Relaxed surfaces of Th4B2OC4 (C2/m)

Miller indices refer to the conventional cell with roughly a = 12.8 Å, b = 3.7 Å, c = 9.4 Å, beta = 130.5°. A slab's termination, or an adsorbate's site, needn't be the most stable one. Unless it was free, the lattice is the bulk crystal's, which may come from another functional.

A (20-1) slab (8 B, 16 C, 4 O and 16 Th atoms), relaxed in r2SCAN:
44
Lattice="3.6404 0 0 0 14.4136 0 0 0 28.2821" pbc="T T F"
O 0 14.143 8.427
C 0 2.952 8.983
C 1.82 10.092 9.016
Th 1.82 4.602 9.165
Th 0 11.971 9.18
Th 1.82 0.901 9.373
Th 0 8.267 9.558
B 0 2.91 10.547
C 0 5.927 10.519
B 1.82 10.156 10.58
C 1.82 13.11 10.591
C 0 1.577 11.377
B 0 4.576 11.385
C 1.82 8.78 11.393
B 1.82 11.765 11.428
Th 1.82 6.536 12.417
Th 0 13.765 12.442
Th 1.82 2.795 12.852
Th 0 9.999 12.874
C 0 4.634 12.955
C 1.82 11.844 12.986
O 1.82 0.313 14.133
O 0 7.453 14.149
C 1.82 3.133 15.327
C 0 10.336 15.296
Th 0 4.971 15.43
Th 1.82 12.181 15.408
Th 1.82 8.415 15.84
Th 0 1.23 15.865
B 1.82 3.19 16.897
C 1.82 6.189 16.906
B 0 10.415 16.854
C 0 13.4 16.89
B 1.82 4.857 17.736
C 0 9.071 17.691
B 0 12.024 17.702
C 1.82 1.84 17.764
Th 1.82 13.913 18.724
Th 0 6.866 18.909
Th 0 3.165 19.118
Th 1.82 10.21 19.102
C 1.82 4.815 19.3
C 0 12.088 19.266
O 1.82 8.037 19.855

A (20-1) slab (4 B, 8 C, 2 O and 8 Th atoms), relaxed in r2SCAN with the first 9 atoms held:
22
Lattice="3.6404 0 0 -1.8202 7.2068 0 0 0 27.0982" pbc="T T F"
C 0 1.571 11.392
B 0 4.561 11.392
Th 1.82 6.547 12.429
Th 1.82 2.786 12.873
C 0 4.629 12.957
O 1.82 0.28 14.141
C 1.82 3.137 15.325
Th 0 4.981 15.41
Th 0 1.22 15.853
O 1.82 6.986 8.417
C 0 3.001 8.997
Th 1.82 4.778 9.137
Th 1.82 0.94 9.364
B -0.001 2.893 10.531
C 0 5.9 10.568
B 1.822 3.208 16.895
C 1.82 6.196 16.887
B 1.818 4.835 17.707
C 1.821 1.856 17.758
Th 0 6.759 18.713
Th 0 3.195 19.077
C 1.82 4.936 19.29

A (111) slab (16 B, 32 C, 8 O and 32 Th atoms), relaxed in r2SCAN:
88
Lattice="9.0419 0 0 2.6447 12.919 0 0 0 26.9954" pbc="T T F"
O 9.088 0.367 8.358
Th 1.78 1.75 8.518
Th 3.284 8.344 8.539
C 4.495 1.301 8.609
B 4.305 2.741 8.588
C 5.753 7.763 8.642
B 5.781 9.271 8.63
Th 7.051 1.446 9.031
C 3.45 3.846 9.024
C 4.727 10.279 9.013
Th 8.222 8.04 9.078
Th 5.54 5.452 9.435
Th 6.877 11.821 9.418
C 9.142 3.089 9.54
C 10.454 9.499 9.517
C 8.058 5.666 9.743
C 9.329 12.087 9.801
B 8.033 4.123 10.008
Th 2.87 11.597 10.021
Th 1.59 5.086 10.113
B 9.36 10.537 10.064
O 2.163 0.672 10.52
O 3.475 7.123 10.525
B 6.721 3.473 11.133
B 8.054 9.934 11.196
Th 4.085 2.408 11.284
Th 5.393 8.878 11.329
C 6.68 1.937 11.478
C 7.984 8.392 11.517
C 5.618 4.459 11.77
C 6.948 10.93 11.793
Th 9.226 2.121 11.922
Th 10.571 8.563 11.893
C 2.274 3.712 12.287
Th 7.723 6.055 12.262
C 3.6 10.179 12.312
Th 9.044 12.523 12.268
C 1.285 6.201 12.543
C 2.593 12.667 12.548
B 1.181 4.681 12.93
B 2.501 11.145 12.919
Th 3.847 5.714 12.958
Th 5.148 12.168 12.952
O 4.393 1.164 13.467
O 5.723 7.598 13.528
Th 6.269 3.049 14.037
Th 7.613 9.514 14.043
B 8.935 4.082 14.065
B 10.26 10.536 14.077
C 10.167 9.014 14.447
C 8.831 2.562 14.453
Th 2.394 2.708 14.734
C 7.842 5.051 14.708
Th 3.717 9.159 14.727
C 9.161 11.502 14.683
Th 8.587 0.199 15.103
Th 9.932 6.641 15.073
C 4.498 4.303 15.226
C 5.813 10.751 15.203
C 2.132 0.37 15.478
C 3.436 6.825 15.518
Th 6.032 6.355 15.711
Th 7.368 12.804 15.666
B 4.707 11.748 15.799
B 3.395 5.29 15.863
O 6.641 1.64 16.47
O 7.953 8.091 16.475
Th 8.526 3.676 16.883
B 3.401 11.144 16.932
B 2.084 4.64 16.988
Th 9.891 10.084 16.975
C 3.432 9.595 17.194
C 2.058 3.096 17.252
C 10.016 5.673 17.456
C 11.349 12.182 17.479
Th 4.576 3.311 17.56
Th 5.884 9.861 17.577
Th 1.894 0.723 17.917
C 6.667 4.916 17.972
Th 3.065 7.316 17.965
C 8.034 11.402 17.983
C 4.363 0.999 18.354
B 5.811 6.022 18.408
C 5.621 7.461 18.387
B 6.979 12.41 18.365
Th 6.832 0.418 18.457
Th 8.337 7.013 18.478
O 10.07 8.395 18.638

A (40-3) slab (8 B, 16 C, 4 O and 16 Th atoms), relaxed in r2SCAN with the first 17 atoms held:
44
Lattice="3.6404 0 0 -1.8202 15.9994 0 0 0 28.4175" pbc="T T F"
Th 1.82 13.942 12.052
Th 0 4.303 12.557
B 1.82 6.537 12.724
B 1.82 8.369 12.842
Th 0 10.603 13.008
Th 1.82 0.963 13.514
C 1.82 5.622 14.025
O 1.82 12.143 14.209
C 1.82 15.236 14.165
C 1.82 9.05 14.252
C 0 2.664 14.393
Th 0 7.324 14.904
Th 0 13.684 15.409
B 1.82 15.918 15.576
B 0 1.75 15.694
Th 1.82 3.984 15.86
Th 1.82 10.344 16.365
Th 1.82 14.288 8.022
C 0 12.628 8.415
C 0 15.933 8.751
O 0 9.402 9.151
Th 1.82 10.837 9.572
B 0 13.133 9.884
B 0 14.997 10.037
Th 0 1.118 10.271
Th 0 7.657 10.7
C 0 12.224 11.162
C 1.82 5.961 11.289
C 0 15.664 11.441
O 1.82 2.595 11.555
C 1.82 9.269 11.552
O 0 5.675 16.847
C 1.82 15.014 16.907
C 0 8.605 16.985
C 0 2.372 17.128
C 0 12.056 17.236
Th 1.82 0.767 17.618
Th 1.82 7.17 18.148
B 0 9.305 18.381
B 0 11.11 18.512
Th 1.82 13.265 18.716
C 0 8.372 19.677
C 0 11.782 19.934
Th 1.82 10.001 20.365

A (10-1) slab (6 B, 12 C, 3 O and 12 Th atoms), relaxed in r2SCAN:
33
Lattice="3.6404 0 0 0 9.8047 0 0 0 29.0608" pbc="T T F"
Th 0 8.85 8
C 1.82 0.816 8.226
C 1.82 7.335 8.873
Th 0 2.382 9.334
B 1.82 0.295 9.734
O 1.82 4.206 10.069
B 1.82 8.294 10.109
Th 0 6.062 10.458
C 1.82 1.355 10.88
C 1.82 7.765 11.582
Th 0 9.667 11.97
Th 1.82 3.224 12.491
C 0 5.095 12.782
C 0 1.731 13.614
Th 1.82 6.761 13.808
B 0 4.606 14.306
O 0 8.604 14.53
B 0 2.797 14.755
Th 1.82 0.642 15.253
C 0 5.672 15.447
C 0 2.308 16.279
Th 1.82 4.178 16.569
Th 0 7.54 17.091
C 1.82 9.442 17.479
C 1.82 6.048 18.181
Th 0 1.34 18.603
O 1.82 3.197 18.992
B 1.82 8.913 18.952
B 1.82 7.107 19.327
Th 0 5.021 19.727
C 1.82 0.067 20.187
C 1.82 6.586 20.835
Th 0 8.357 21.061
